Relaxed structures: R3c BiAlO3(11-20) on P3221 SiO2(10-10)

2 cells of BiAlO3(11-20) on 3 of SiO2(10-10), with [1-10-1] along [0001]; the film is strained by +0.0% and −3.8% in the plane and +1.7% along its normal. The learned potential PET-MAD placed the film on the substrate, for up to three pairs of terminations. DFT then relaxed up to 6 Å on each side of the interface, with the rest of the substrate held and the rest of the film rigid, and the same atoms of each slab alone.

The interface (28 Al, 28 Bi, 174 O and 45 Si atoms), relaxed in r2SCAN+rVV10:
275
Lattice="0 5.3827 0 -14.622 0 0 0 0 53.76" pbc="T T F"
O -10.149 4.505 6.573
O -5.275 4.505 6.573
O -0.401 4.505 6.573
Si -9.779 3.753 7.824
Si -4.905 3.753 7.824
Si -0.031 3.753 7.824
O -10.487 2.419 8.366
O -5.613 2.419 8.366
O -0.739 2.419 8.366
O -13.547 4.196 8.92
O -8.673 4.196 8.92
O -3.799 4.196 8.92
O -12.494 1.178 9.51
O -7.62 1.178 9.51
O -2.746 1.178 9.51
Si -11.027 1.794 9.756
Si -6.153 1.794 9.756
Si -1.279 1.794 9.756
Si -13.462 5.38 10.032
Si -8.588 5.38 10.032
Si -3.714 5.38 10.032
O -10.067 0.599 10.262
O -5.193 0.599 10.262
O -0.319 0.599 10.262
O -11.06 2.972 10.858
O -6.186 2.972 10.858
O -1.312 2.972 10.858
O -12.926 4.76 11.415
O -8.052 4.76 11.415
O -3.178 4.76 11.415
Si -12.003 3.579 12.018
Si -7.129 3.579 12.018
Si -2.255 3.579 12.018
O -12.946 2.396 12.583
O -8.072 2.396 12.583
O -3.198 2.396 12.583
O -11.078 4.193 13.183
O -6.204 4.193 13.183
O -1.33 4.193 13.183
O -10.093 1.19 13.752
O -5.219 1.19 13.752
O -0.345 1.19 13.752
Si -13.49 1.794 13.977
Si -8.616 1.794 13.977
Si -3.742 1.794 13.977
Si -11.053 0 14.277
Si -6.179 0 14.277
Si -1.305 0 14.277
O -12.53 0.604 14.503
O -7.656 0.604 14.503
O -2.782 0.604 14.503
O -13.515 2.984 15.072
O -8.641 2.984 15.072
O -3.767 2.984 15.072
O -10.51 4.779 15.67
O -5.636 4.779 15.67
O -0.762 4.779 15.67
Si -14.449 3.588 16.238
Si -9.575 3.588 16.238
Si -4.701 3.588 16.238
O -10.51 2.398 16.806
O -5.636 2.398 16.806
O -0.762 2.398 16.806
O -13.515 4.193 17.404
O -8.641 4.193 17.404
O -3.767 4.193 17.404
O -12.53 1.19 17.972
O -7.656 1.19 17.972
O -2.782 1.19 17.972
Si -11.053 1.794 18.198
Si -6.179 1.794 18.198
Si -1.305 1.794 18.198
Si -13.49 0 18.498
Si -8.616 0 18.498
Si -3.742 0 18.498
O -10.093 0.604 18.724
O -5.219 0.604 18.724
O -0.345 0.604 18.724
O -11.078 2.984 19.293
O -6.204 2.984 19.293
O -1.33 2.984 19.293
O -12.947 4.779 19.891
O -8.073 4.779 19.891
O -3.199 4.779 19.891
Si -12.012 3.588 20.459
Si -7.138 3.588 20.459
Si -2.264 3.588 20.459
O -12.947 2.398 21.027
O -8.073 2.398 21.027
O -3.199 2.398 21.027
O -11.078 4.193 21.625
O -6.204 4.193 21.625
O -1.33 4.193 21.625
O -10.093 1.19 22.194
O -5.219 1.19 22.194
O -0.345 1.19 22.194
Si -13.49 1.794 22.419
Si -8.616 1.794 22.419
Si -3.742 1.794 22.419
Si -6.168 0.009 22.701
Si -11.045 5.379 22.709
Si -1.279 5.377 22.733
O -12.524 0.597 22.941
O -7.66 0.581 22.894
O -2.754 0.619 22.96
O -13.532 2.933 23.549
O -3.925 2.915 23.547
O -8.61 2.902 23.624
O -10.444 4.732 24.037
O -0.639 4.817 24.111
O -5.55 4.88 24.085
Si -14.33 3.655 24.747
Si -4.683 3.694 24.731
Si -9.302 3.857 24.74
O -8.239 4.848 25.463
O -0.675 2.657 25.564
O -5.793 3.024 25.725
O -3.437 4.073 25.692
O -13.159 4.181 25.737
O -10.037 3.041 25.927
O -11.415 0.826 26.008
O -4.27 1.09 26.038
O -1.83 0.54 26.572
Si -3.321 5.338 26.662
Si -12.606 5.351 26.681
Si -0.679 1.638 26.821
Si -5.387 1.924 26.84
O -13.807 1.021 26.913
Si -10.525 1.857 26.886
Si -7.979 0.005 26.963
O -6.675 0.972 27.113
O -9.212 1.017 27.412
O -7.867 4.232 28.036
O -11.342 2.261 28.221
O -12.109 4.88 28.166
O -3.861 5.01 28.177
O -0.917 2.292 28.263
O -4.759 2.386 28.259
O -0.661 5.009 28.69
Al -11.63 3.547 29.485
Al -4.35 3.618 29.535
Bi -13.579 0.534 29.646
Al -0.722 3.454 29.575
O -9.862 3.977 29.624
Bi -2.35 0.585 29.683
Al -8.028 3.798 29.752
Bi -9.938 0.79 29.927
Bi -6.076 0.798 29.948
O -13.481 3.615 29.869
O -2.549 3.714 29.875
O -6.149 3.957 29.863
O -8.119 2.452 30.948
O -11.667 5.187 30.926
O -8.068 5.243 30.919
O -4.306 5.27 30.907
O -0.791 2.332 31.062
O -11.501 2.458 31.06
O -4.391 2.511 31.133
O -0.757 5.018 31.259
O -6.199 1.125 32.168
Bi -13.479 3.413 32.234
Bi -2.395 3.454 32.228
O -13.487 1.191 32.262
Al -11.704 0.975 32.41
Al -7.997 1.026 32.419
Al -4.333 1.012 32.428
O -9.838 1.103 32.448
Bi -9.882 3.407 32.432
Bi -6.049 3.49 32.389
Al -0.676 0.998 32.479
O -2.536 1.149 32.602
O -7.93 2.507 33.628
O -0.578 2.575 33.621
O -11.711 2.45 33.699
O -4.599 5.067 33.714
O -4.617 2.371 33.787
O -11.826 5.126 33.768
O -7.895 5.216 33.852
O -0.564 5.28 33.965
O -9.846 3.844 34.871
O -2.535 3.844 34.871
Bi -13.379 0.753 35.106
Bi -9.723 0.752 35.123
Bi -6.068 0.753 35.106
Bi -2.412 0.752 35.123
Al -11.657 3.678 35.116
Al -8.002 3.677 35.113
Al -4.346 3.678 35.116
Al -0.691 3.677 35.113
O -13.502 3.847 35.357
O -6.191 3.847 35.357
O -11.537 5.231 36.347
O -4.226 5.231 36.347
O -8.233 2.379 36.44
O -0.922 2.379 36.44
O -8.232 5.071 36.507
O -0.921 5.071 36.507
O -11.539 2.538 36.602
O -4.228 2.538 36.602
O -13.501 1.152 37.591
O -6.19 1.152 37.591
Al -11.657 0.985 37.833
Al -8.002 0.986 37.836
Al -4.346 0.985 37.833
Al -0.691 0.986 37.836
Bi -13.379 3.444 37.843
Bi -9.724 3.444 37.826
Bi -6.068 3.444 37.843
Bi -2.413 3.444 37.826
O -9.846 1.155 38.078
O -2.535 1.155 38.078
O -7.881 2.539 39.067
O -0.571 2.539 39.067
O -11.887 2.38 39.227
O -4.576 2.38 39.227
O -11.888 5.07 39.16
O -4.577 5.07 39.16
O -7.884 5.229 39.322
O -0.573 5.229 39.322
O -9.846 3.844 40.311
O -2.535 3.844 40.311
Bi -13.379 0.753 40.546
Bi -6.068 0.753 40.546
Bi -9.723 0.752 40.563
Bi -2.412 0.752 40.563
Al -11.657 3.678 40.556
Al -8.002 3.677 40.553
Al -4.346 3.678 40.556
Al -0.691 3.677 40.553
O -13.502 3.847 40.798
O -6.191 3.847 40.798
O -11.537 5.231 41.787
O -4.226 5.231 41.787
O -8.244 2.406 41.912
O -0.933 2.406 41.912
O -8.233 5.095 41.924
O -0.922 5.095 41.924
O -11.496 2.533 42.03
O -4.185 2.533 42.03
O -13.5 1.194 42.949
O -6.189 1.194 42.949
Bi -9.776 3.392 43.22
Bi -2.465 3.392 43.22
Al -11.675 0.986 43.304
Al -7.996 0.971 43.301
Al -4.364 0.986 43.304
Al -0.685 0.971 43.301
Bi -13.435 3.431 43.254
Bi -6.124 3.431 43.254
O -9.845 1.137 43.577
O -2.534 1.137 43.577
O -7.853 2.473 44.59
O -0.542 2.473 44.59
O -11.978 5.086 44.567
O -4.667 5.086 44.567
O -7.71 5.167 44.65
O -0.399 5.167 44.65
O -11.882 2.393 44.673
O -4.571 2.393 44.673
Al -11.717 3.79 45.809
O -9.839 3.813 45.791
Al -7.961 3.804 45.816
Al -4.406 3.79 45.809
O -2.528 3.813 45.791
Al -0.65 3.804 45.816
Bi -13.496 0.586 46.275
Bi -9.823 0.617 46.254
Bi -6.185 0.586 46.275
Bi -2.512 0.617 46.254
O -13.499 3.739 46.293
O -6.188 3.739 46.293
O -11.555 5.11 47.155
O -8.128 5.097 47.202
O -4.244 5.11 47.155
O -0.817 5.097 47.202

The strained slab of R3c BiAlO3(11-20) alone (28 Al, 28 Bi and 84 O atoms), relaxed in r2SCAN+rVV10:
140
Lattice="0 5.3827 0 -14.622 0 0 0 0 32" pbc="T T F"
O -11.787 5.111 6.632
O -4.475 5.11 6.632
O -7.89 5.125 6.673
O -0.579 5.123 6.672
O -9.841 3.74 7.524
O -2.529 3.74 7.524
Bi -13.477 0.637 7.571
Bi -9.837 0.598 7.558
Bi -6.166 0.637 7.571
Bi -2.526 0.597 7.556
Al -11.61 3.818 8.014
Al -8.06 3.805 8.019
Al -4.299 3.818 8.014
Al -0.749 3.804 8.019
O -13.491 3.841 8.068
O -6.18 3.841 8.068
O -8.229 2.405 9.156
O -0.917 2.405 9.156
O -11.497 2.48 9.237
O -4.187 2.48 9.238
O -11.335 5.174 9.183
O -4.024 5.175 9.182
O -8.346 5.098 9.257
O -1.035 5.098 9.256
O -13.499 1.133 10.221
O -6.188 1.134 10.221
Al -11.649 0.976 10.526
Al -8.02 0.989 10.523
Al -4.338 0.976 10.526
Al -0.709 0.989 10.523
Bi -13.439 3.396 10.613
Bi -9.785 3.435 10.567
Bi -6.127 3.397 10.613
Bi -2.474 3.435 10.567
O -9.843 1.205 10.893
O -2.532 1.205 10.893
O -7.826 2.527 11.802
O -0.515 2.527 11.802
O -11.914 2.407 11.915
O -4.602 2.407 11.915
O -11.897 5.097 11.904
O -4.586 5.097 11.904
O -7.865 5.226 12.035
O -0.554 5.226 12.035
O -9.847 3.844 13.039
O -2.536 3.844 13.039
Bi -13.38 0.753 13.274
Bi -9.724 0.752 13.291
Bi -6.069 0.753 13.274
Bi -2.413 0.752 13.291
Al -11.658 3.678 13.284
Al -8.003 3.677 13.281
Al -4.347 3.678 13.284
Al -0.692 3.677 13.281
O -13.502 3.847 13.525
O -6.192 3.847 13.525
O -11.538 5.231 14.514
O -4.227 5.231 14.514
O -8.234 2.379 14.608
O -0.923 2.379 14.608
O -8.233 5.071 14.675
O -0.922 5.071 14.675
O -11.54 2.538 14.77
O -4.229 2.538 14.77
O -13.502 1.153 15.759
O -6.191 1.153 15.759
Al -11.658 0.986 16.001
Al -8.003 0.987 16.004
Al -4.347 0.986 16.001
Al -0.692 0.987 16.004
Bi -13.38 3.444 16.011
Bi -9.725 3.444 15.994
Bi -6.069 3.444 16.011
Bi -2.414 3.444 15.994
O -9.847 1.155 16.245
O -2.536 1.155 16.245
O -7.883 2.539 17.235
O -0.572 2.539 17.235
O -11.889 5.07 17.328
O -4.578 5.07 17.328
O -11.888 2.38 17.395
O -4.577 2.38 17.395
O -7.885 5.229 17.49
O -0.574 5.229 17.49
O -9.847 3.844 18.479
O -2.536 3.844 18.479
Bi -13.38 0.753 18.714
Bi -9.724 0.752 18.731
Bi -6.069 0.753 18.714
Bi -2.413 0.752 18.731
Al -11.658 3.678 18.724
Al -8.003 3.677 18.721
Al -4.347 3.678 18.724
Al -0.692 3.677 18.721
O -13.502 3.847 18.965
O -6.192 3.847 18.965
O -11.538 5.231 19.955
O -4.227 5.231 19.955
O -8.245 2.406 20.08
O -0.934 2.406 20.08
O -8.234 5.096 20.092
O -0.923 5.096 20.092
O -11.497 2.533 20.198
O -4.186 2.533 20.198
O -13.501 1.194 21.117
O -6.19 1.194 21.117
Bi -13.436 3.431 21.422
Bi -9.777 3.392 21.387
Bi -6.125 3.431 21.422
Bi -2.466 3.392 21.387
Al -11.676 0.986 21.472
Al -7.997 0.971 21.469
Al -4.365 0.986 21.472
Al -0.686 0.971 21.469
O -9.846 1.137 21.745
O -2.535 1.137 21.745
O -11.979 5.086 22.735
O -4.668 5.086 22.735
O -11.883 2.393 22.841
O -4.572 2.393 22.841
O -7.854 2.473 22.758
O -0.543 2.473 22.758
O -7.711 5.167 22.818
O -0.4 5.167 22.818
Al -11.718 3.79 23.977
O -9.84 3.813 23.959
Al -7.962 3.804 23.984
Al -4.407 3.79 23.977
O -2.529 3.813 23.959
Al -0.651 3.804 23.984
Bi -13.497 0.586 24.442
Bi -9.824 0.617 24.422
Bi -6.186 0.586 24.442
Bi -2.513 0.617 24.422
O -13.5 3.739 24.461
O -6.189 3.739 24.461
O -11.556 5.11 25.323
O -4.245 5.11 25.323
O -8.129 5.097 25.37
O -0.818 5.097 25.37

The interface (28 Al, 28 Bi, 174 O and 45 Si atoms), relaxed in r2SCAN+rVV10:
275
Lattice="0 5.3827 0 -14.622 0 0 0 0 53.76" pbc="T T F"
O -10.149 4.505 6.608
O -5.275 4.505 6.608
O -0.401 4.505 6.608
Si -9.779 3.753 7.859
Si -4.905 3.753 7.859
Si -0.031 3.753 7.859
O -10.487 2.419 8.402
O -5.613 2.419 8.402
O -0.739 2.419 8.402
O -13.547 4.196 8.955
O -8.673 4.196 8.955
O -3.799 4.196 8.955
O -12.494 1.178 9.546
O -7.62 1.178 9.546
O -2.746 1.178 9.546
Si -11.027 1.794 9.791
Si -6.153 1.794 9.791
Si -1.279 1.794 9.791
Si -13.462 5.38 10.067
Si -8.588 5.38 10.067
Si -3.714 5.38 10.067
O -10.067 0.599 10.298
O -5.193 0.599 10.298
O -0.319 0.599 10.298
O -11.06 2.972 10.893
O -6.186 2.972 10.893
O -1.312 2.972 10.893
O -12.926 4.76 11.45
O -8.052 4.76 11.45
O -3.178 4.76 11.45
Si -12.003 3.579 12.054
Si -7.129 3.579 12.054
Si -2.255 3.579 12.054
O -12.946 2.396 12.618
O -8.072 2.396 12.618
O -3.198 2.396 12.618
O -11.078 4.193 13.219
O -6.204 4.193 13.219
O -1.33 4.193 13.219
O -10.093 1.19 13.787
O -5.219 1.19 13.787
O -0.345 1.19 13.787
Si -13.49 1.794 14.013
Si -8.616 1.794 14.013
Si -3.742 1.794 14.013
Si -11.053 0 14.313
Si -6.179 0 14.313
Si -1.305 0 14.313
O -12.53 0.604 14.539
O -7.656 0.604 14.539
O -2.782 0.604 14.539
O -13.515 2.984 15.107
O -8.641 2.984 15.107
O -3.767 2.984 15.107
O -10.51 4.779 15.705
O -5.636 4.779 15.705
O -0.762 4.779 15.705
Si -14.449 3.588 16.273
Si -9.575 3.588 16.273
Si -4.701 3.588 16.273
O -10.51 2.398 16.842
O -5.636 2.398 16.842
O -0.762 2.398 16.842
O -13.515 4.193 17.44
O -8.641 4.193 17.44
O -3.767 4.193 17.44
O -12.53 1.19 18.008
O -7.656 1.19 18.008
O -2.782 1.19 18.008
Si -11.053 1.794 18.234
Si -6.179 1.794 18.234
Si -1.305 1.794 18.234
Si -13.49 0 18.534
Si -8.616 0 18.534
Si -3.742 0 18.534
O -10.093 0.604 18.76
O -5.219 0.604 18.76
O -0.345 0.604 18.76
O -11.078 2.984 19.328
O -6.204 2.984 19.328
O -1.33 2.984 19.328
O -12.947 4.779 19.926
O -8.073 4.779 19.926
O -3.199 4.779 19.926
Si -12.012 3.588 20.494
Si -7.138 3.588 20.494
Si -2.264 3.588 20.494
O -12.947 2.398 21.063
O -8.073 2.398 21.063
O -3.199 2.398 21.063
O -11.078 4.193 21.661
O -6.204 4.193 21.661
O -1.33 4.193 21.661
O -10.093 1.19 22.229
O -5.219 1.19 22.229
O -0.345 1.19 22.229
Si -13.49 1.794 22.455
Si -8.616 1.794 22.455
Si -3.742 1.794 22.455
Si -11.037 0.003 22.745
Si -1.301 0.009 22.73
Si -6.156 5.372 22.773
O -12.525 0.592 22.949
O -7.629 0.619 22.997
O -2.786 0.587 22.963
O -8.787 2.936 23.547
O -3.767 2.932 23.595
O -13.528 2.887 23.683
O -10.434 4.844 24.128
O -5.55 4.766 24.148
O -0.631 4.841 24.055
Si -4.614 3.609 24.792
Si -9.532 3.67 24.76
Si -14.236 3.855 24.784
O -5.528 2.517 25.559
O -13.143 4.713 25.63
O -10.609 2.936 25.741
O -8.258 3.949 25.72
O -0.59 3.122 25.844
O -3.538 4.181 25.854
O -1.8 0.808 26.024
O -9.126 0.909 26.018
O -6.703 0.433 26.643
Si -8.183 5.188 26.734
Si -10.189 1.801 26.811
Si -0.918 1.905 26.822
Si -2.906 5.308 26.808
Si -5.62 1.597 26.89
Si -12.955 0.128 27.022
O -11.539 0.938 27.119
O -4.119 0.985 27.162
O -14.08 1.298 27.223
O -9.471 2.19 28.225
O -1.692 2.222 28.207
O -6.001 2.39 28.245
O -8.789 4.834 28.199
O -2.274 4.823 28.212
O -13.089 4.627 28.325
O -5.72 5.18 28.947
O -11.204 3.302 29.543
Al -2.038 3.531 29.494
Al -9.307 3.592 29.498
Bi -3.931 0.94 29.675
Bi -7.374 0.973 29.732
O -3.864 3.197 29.66
Al -5.699 3.561 29.659
Bi -11.047 1.097 29.827
O -0.135 3.32 29.848
Al -12.953 3.645 29.784
Bi -0.263 1.097 29.909
O -7.535 3.393 30.036
O -12.89 1.945 30.897
O -5.593 1.787 30.958
O -2.011 1.924 30.959
O -9.592 4.769 30.989
O -9.556 2.038 31.066
O -2.124 4.634 31.063
O -12.801 4.712 31.187
O -5.508 4.444 31.344
O -7.504 0.51 32.109
O -0.171 0.583 32.154
Bi -3.745 3.608 32.268
Al -2.006 0.744 32.424
Al -9.312 0.763 32.418
Bi -7.418 3.627 32.406
Bi -11.038 3.71 32.363
Al -12.971 0.732 32.456
Al -5.668 0.66 32.48
Bi -0.172 3.678 32.482
O -3.815 0.539 32.615
O -11.154 0.626 32.662
O -13.188 4.667 33.746
O -9.184 4.654 33.697
O -5.815 1.945 33.838
O -13.15 1.956 33.848
O -9.106 1.972 33.796
O -1.783 2.015 33.763
O -5.898 4.697 33.806
O -1.77 4.702 33.757
O -11.138 3.278 34.898
O -3.827 3.278 34.898
Bi -7.605 0.986 35.134
Bi -0.294 0.986 35.134
Al -12.982 3.445 35.14
Al -9.327 3.444 35.143
Al -5.671 3.445 35.14
Al -2.016 3.444 35.143
Bi -11.261 0.986 35.15
Bi -3.95 0.986 35.15
O -7.482 3.275 35.385
O -0.171 3.275 35.385
O -9.447 1.891 36.374
O -2.136 1.891 36.374
O -12.752 2.05 36.535
O -5.441 2.05 36.535
O -12.751 4.743 36.468
O -5.44 4.743 36.468
O -9.445 4.584 36.63
O -2.134 4.584 36.63
O -7.483 0.586 37.618
O -0.172 0.586 37.618
Al -12.982 0.752 37.863
Al -9.327 0.753 37.861
Al -5.671 0.752 37.863
Al -2.016 0.753 37.861
Bi -11.26 3.678 37.854
Bi -7.605 3.678 37.87
Bi -3.949 3.678 37.854
Bi -0.294 3.678 37.87
O -11.138 0.583 38.105
O -3.827 0.583 38.105
O -13.102 4.582 39.094
O -5.791 4.582 39.094
O -9.095 2.051 39.188
O -1.784 2.051 39.188
O -13.1 1.892 39.35
O -5.789 1.892 39.35
O -9.097 4.742 39.255
O -1.786 4.742 39.255
O -11.138 3.278 40.339
O -3.827 3.278 40.339
Bi -11.261 0.986 40.59
Bi -7.605 0.986 40.574
Bi -3.95 0.986 40.59
Bi -0.294 0.986 40.574
Al -12.982 3.445 40.581
Al -9.327 3.444 40.584
Al -5.671 3.445 40.581
Al -2.016 3.444 40.584
O -7.482 3.275 40.825
O -0.171 3.275 40.825
O -9.447 1.891 41.814
O -2.136 1.891 41.814
O -12.729 4.742 41.907
O -5.418 4.742 41.907
O -12.699 2.056 42.009
O -5.388 2.056 42.009
O -9.472 4.597 42.043
O -2.161 4.597 42.043
O -7.463 0.668 42.971
O -0.152 0.668 42.971
Bi -7.558 3.698 43.198
Bi -0.247 3.698 43.198
Bi -11.216 3.698 43.259
Bi -3.905 3.698 43.259
Al -12.965 0.815 43.391
Al -9.297 0.817 43.377
Al -5.654 0.815 43.391
Al -1.986 0.817 43.377
O -11.119 0.533 43.694
O -3.808 0.533 43.694
O -13.246 4.629 44.467
O -5.935 4.629 44.467
O -8.903 4.773 44.598
O -1.592 4.773 44.598
O -9.105 2.082 44.758
O -1.794 2.082 44.758
O -13.144 1.956 44.885
O -5.833 1.956 44.885
O -11.132 3.641 45.797
O -3.821 3.641 45.797
Al -13.084 3.544 45.908
Al -5.773 3.544 45.908
Al -9.197 3.584 45.927
Al -1.886 3.584 45.927
Bi -7.496 0.873 46.128
Bi -0.185 0.873 46.128
Bi -11.144 0.425 46.373
Bi -3.833 0.425 46.373
O -7.49 3.093 46.514
O -0.179 3.093 46.514
O -12.947 4.939 47.097
O -5.636 4.939 47.097
O -9.374 4.933 47.17
O -2.063 4.933 47.17

The strained slab of R3c BiAlO3(11-20) alone (28 Al, 28 Bi and 84 O atoms), relaxed in r2SCAN+rVV10:
140
Lattice="0 5.3827 0 -14.622 0 0 0 0 32" pbc="T T F"
O -5.798 4.78 6.648
O -1.899 4.756 6.69
O -13.038 5.018 6.789
O -9.252 4.977 6.804
Bi -3.84 0.257 7.397
O -11.153 3.148 7.38
Bi -7.495 0.43 7.571
Bi -0.208 0.424 7.599
O -3.856 3.449 7.578
Bi -11.18 0.908 7.783
Al -12.851 3.611 7.989
Al -9.453 3.586 8.005
Al -5.639 3.544 8.072
Al -2.042 3.477 8.066
O -0.128 3.653 8.143
O -7.514 3.676 8.166
O -9.5 1.998 9.026
O -2.149 2.038 9.085
O -12.752 2.052 9.085
O -5.239 4.952 9.203
O -12.55 4.77 9.332
O -2.317 4.757 9.333
O -5.547 2.296 9.357
O -9.66 4.693 9.407
O -7.481 0.525 10.184
O -0.155 0.529 10.176
Al -12.967 0.832 10.519
Al -9.318 0.829 10.508
Al -5.64 0.882 10.512
Al -2.028 0.866 10.467
Bi -3.903 3.726 10.638
Bi -11.186 3.734 10.724
Bi -7.542 3.669 10.679
Bi -0.227 3.692 10.713
O -11.135 0.692 10.953
O -3.822 0.71 10.972
O -5.823 4.584 11.825
O -9.05 2.046 11.911
O -1.718 2.046 11.914
O -13.142 4.639 11.893
O -13.168 1.952 12.023
O -9.104 4.736 11.997
O -1.753 4.727 11.982
O -5.864 1.901 12.089
O -11.14 3.277 13.088
O -3.829 3.277 13.088
Bi -11.263 0.986 13.34
Bi -7.607 0.985 13.323
Bi -3.952 0.986 13.34
Bi -0.296 0.985 13.323
Al -12.985 3.444 13.33
Al -9.329 3.443 13.333
Al -5.674 3.444 13.33
Al -2.018 3.443 13.333
O -7.485 3.274 13.574
O -0.174 3.274 13.574
O -9.449 1.89 14.563
O -2.138 1.89 14.563
O -12.754 2.05 14.724
O -5.443 2.05 14.724
O -12.753 4.742 14.657
O -5.442 4.742 14.657
O -9.447 4.583 14.819
O -2.136 4.583 14.819
O -7.485 0.586 15.808
O -0.174 0.586 15.808
Al -9.329 0.753 16.05
Al -2.018 0.753 16.05
Bi -11.262 3.677 16.043
Bi -3.951 3.677 16.043
Al -12.985 0.752 16.053
Al -5.674 0.752 16.053
Bi -7.607 3.677 16.06
Bi -0.296 3.677 16.06
O -11.14 0.583 16.294
O -3.829 0.583 16.294
O -13.105 4.582 17.284
O -5.794 4.582 17.284
O -9.098 2.051 17.377
O -1.787 2.051 17.377
O -9.099 4.741 17.444
O -1.788 4.741 17.444
O -13.102 1.892 17.539
O -5.791 1.892 17.539
O -11.14 3.277 18.528
O -3.829 3.277 18.528
Bi -11.263 0.986 18.78
Bi -7.607 0.985 18.763
Bi -3.952 0.986 18.78
Bi -0.296 0.985 18.763
Al -12.985 3.444 18.77
Al -9.329 3.443 18.773
Al -5.674 3.444 18.77
Al -2.018 3.443 18.773
O -7.485 3.274 19.015
O -0.174 3.274 19.015
O -9.449 1.89 20.004
O -2.138 1.89 20.004
O -12.731 4.741 20.096
O -5.42 4.741 20.096
O -12.702 2.055 20.198
O -5.391 2.055 20.198
O -9.475 4.597 20.233
O -2.163 4.597 20.233
O -7.465 0.668 21.16
O -0.154 0.668 21.16
Bi -11.218 3.698 21.449
Bi -7.561 3.697 21.387
Bi -3.907 3.698 21.449
Bi -0.25 3.697 21.387
Al -12.968 0.815 21.58
Al -9.299 0.816 21.566
Al -5.657 0.815 21.58
Al -1.988 0.816 21.566
O -11.121 0.532 21.883
O -3.81 0.532 21.883
O -13.249 4.628 22.657
O -5.938 4.628 22.657
O -8.906 4.772 22.787
O -1.595 4.772 22.787
O -9.107 2.081 22.948
O -1.796 2.081 22.948
O -13.146 1.955 23.074
O -5.835 1.955 23.074
O -11.134 3.641 23.987
O -3.823 3.641 23.987
Al -13.086 3.543 24.097
Al -5.775 3.543 24.097
Al -9.199 3.583 24.117
Al -1.888 3.583 24.117
Bi -7.499 0.872 24.317
Bi -0.188 0.872 24.317
Bi -11.146 0.424 24.562
Bi -3.835 0.424 24.562
O -7.492 3.093 24.704
O -0.181 3.093 24.704
O -12.95 4.939 25.287
O -5.639 4.939 25.287
O -9.376 4.932 25.359
O -2.065 4.932 25.359
